Relaxed point defects in SnGe4Te4Se (R3m)

Each is one defect in a periodic cell, named by the atoms that it adds and removes. Nearby atoms may have rearranged, and its site needn't be the most stable one. Unless it was free, the lattice is the bulk crystal's, which may come from another functional.

Ge in place of one Se atom (Ge29Se6Sn7Te28, charge -2), relaxed in r2SCAN:
70
Lattice="-8.3863 -7.2628 0 2.0966 -10.8942 0 0 -2.4209 18.4669" pbc="T T T"
Sn -2.082 -10.874 0.031
Sn -4.185 -7.26 0.025
Sn -2.127 -3.621 0.025
Sn 0.003 -0.028 0.029
Sn -4.284 -14.472 0.123
Sn -6.277 -11.016 0.12
Sn 0.12 -7.183 0.121
Se -2.109 -13.305 1.479
Se -4.157 -9.659 1.471
Se -0.012 -9.714 1.462
Se -6.312 -6.111 1.462
Se -2.14 -6.018 1.463
Se -0.048 -2.439 1.454
Ge -6.285 -13.319 1.662
Ge -6.252 -15.517 3.43
Ge -4.361 -12.227 3.419
Ge 0.2 -4.942 3.427
Ge -4.118 -4.827 3.539
Ge 0.025 -12.094 3.589
Ge -6.288 -8.453 3.555
Ge -2.058 -8.515 3.551
Te -6.292 -18.146 5.006
Te -4.209 -14.513 4.994
Te -6.302 -10.914 5.004
Te -2.105 -10.881 5.004
Te -4.196 -7.264 4.994
Te 0.014 -7.247 5.008
Te -2.11 -3.646 5.018
Ge -2.029 -13.333 7.13
Ge -0.014 -9.717 7.136
Ge 0.028 -2.381 7.123
Ge -4.198 -16.964 7.184
Ge -6.256 -13.328 7.19
Ge -4.144 -9.699 7.176
Ge -2.062 -6.017 7.172
Te -0.009 -12.107 8.634
Te -6.305 -8.47 8.645
Te -2.118 -8.47 8.635
Te -4.214 -4.836 8.642
Te -0.004 -4.827 8.634
Te -6.313 -15.747 8.651
Te -4.194 -12.103 8.653
Ge -6.271 -18.161 10.832
Ge -4.176 -14.523 10.823
Ge -6.264 -10.894 10.831
Ge -2.075 -10.901 10.829
Ge -4.181 -7.262 10.84
Ge 0.026 -7.268 10.832
Ge -2.078 -3.646 10.849
Te -4.217 -16.936 12.299
Te -6.32 -13.312 12.301
Te -2.115 -13.314 12.3
Te -4.212 -9.678 12.309
Te -0.016 -9.686 12.305
Te -2.119 -6.057 12.313
Te -0.019 -2.428 12.31
Ge -2.093 -15.756 14.534
Ge -4.172 -12.116 14.531
Ge 0.013 -12.095 14.538
Ge -6.279 -8.49 14.523
Ge 0.026 -4.84 14.531
Ge -6.284 -15.737 14.554
Ge -2.083 -8.47 14.551
Te -6.323 -18.151 16.006
Te -4.228 -14.53 16.006
Te -0.029 -14.521 15.972
Te -6.309 -10.881 15.972
Te -2.131 -10.901 15.982
Te -4.223 -7.264 15.984
Te -0.015 -7.254 16.025

Sn in place of one Se atom (Ge28Se6Sn8Te28, charge -2), relaxed in r2SCAN:
70
Lattice="-8.3863 -7.2628 0 2.0966 -10.8942 0 0 -2.4209 18.4669" pbc="T T T"
Sn -4.174 -14.534 0.04
Sn -6.27 -10.89 0.035
Sn -2.088 -10.891 0.029
Sn -4.182 -7.264 0.03
Sn -0.001 -7.243 0.028
Sn -2.109 -3.619 0.03
Sn -0.002 -0.014 0.027
Se -2.081 -13.313 1.478
Se -0.03 -9.73 1.458
Se -4.147 -9.648 1.482
Se -6.299 -6.121 1.465
Se -2.159 -6.02 1.478
Se -0.049 -2.413 1.457
Sn -6.29 -13.324 1.63
Ge -6.254 -15.583 3.503
Ge -4.314 -12.192 3.489
Ge 0.154 -4.914 3.494
Ge 0.02 -12.092 3.594
Ge -6.284 -8.468 3.565
Ge -2.047 -8.501 3.558
Ge -4.137 -4.831 3.552
Te -6.291 -18.183 5.039
Te -4.219 -14.515 5.023
Te -6.299 -10.913 5.03
Te -2.08 -10.862 5.033
Te -4.197 -7.268 5.002
Te 0.014 -7.244 5.037
Te -2.139 -3.635 5.041
Ge -2.028 -13.337 7.147
Ge -0.02 -9.72 7.15
Ge 0.034 -2.378 7.14
Ge -4.195 -16.954 7.196
Ge -6.259 -13.331 7.211
Ge -4.148 -9.696 7.193
Ge -2.063 -6.02 7.186
Te -2.117 -8.468 8.646
Te -0.008 -4.834 8.649
Te -6.311 -15.746 8.663
Te -4.196 -12.1 8.671
Te -0.007 -12.109 8.65
Te -6.304 -8.469 8.657
Te -4.214 -4.835 8.65
Ge -6.271 -18.158 10.832
Ge -4.178 -14.519 10.825
Ge -6.27 -10.894 10.826
Ge -2.075 -10.905 10.826
Ge -4.179 -7.26 10.849
Ge 0.027 -7.268 10.83
Ge -2.077 -3.647 10.851
Te -4.216 -16.933 12.296
Te -6.326 -13.312 12.296
Te -2.114 -13.314 12.297
Te -4.213 -9.68 12.305
Te -0.016 -9.686 12.3
Te -2.115 -6.059 12.314
Te -0.02 -2.425 12.306
Ge -2.088 -15.756 14.518
Ge -6.286 -15.736 14.542
Ge -4.186 -12.12 14.491
Ge 0.009 -12.101 14.53
Ge -6.271 -8.47 14.49
Ge -2.068 -8.482 14.51
Ge 0.025 -4.834 14.514
Te -6.308 -10.858 15.931
Te -2.152 -10.914 15.941
Te -4.196 -7.272 15.946
Te -6.323 -18.144 15.994
Te -4.231 -14.528 15.987
Te -0.03 -14.524 15.971
Te -0.011 -7.256 16.007
